Relaxed crystal structures

Nb4AgC2 (Cmcm), relaxed in r2SCAN:
{"group": "Cmcm", "cell": {"a": 3.285, "b": 10.873, "c": 11.348}, "sites": [["Nb", "4a", 0, 0, 0], ["Nb", "4c", 0, 0.4128, 0.25], ["Nb", "8f", 0, 0.2531, 0.6019], ["Ag", "4c", 0, 0.1111, 0.25], ["C", "8f", 0, 0.3681, 0.06]]}

W4GaC2 (Cmcm), relaxed in r2SCAN:
{"group": "Cmcm", "cell": {"a": 3.095, "b": 10.79, "c": 10.703}, "sites": [["W", "4a", 0, 0, 0], ["W", "4c", 0, 0.4045, 0.25], ["W", "8f", 0, 0.259, 0.6094], ["Ga", "4c", 0, 0.0971, 0.25], ["C", "8f", 0, 0.3673, 0.0552]]}
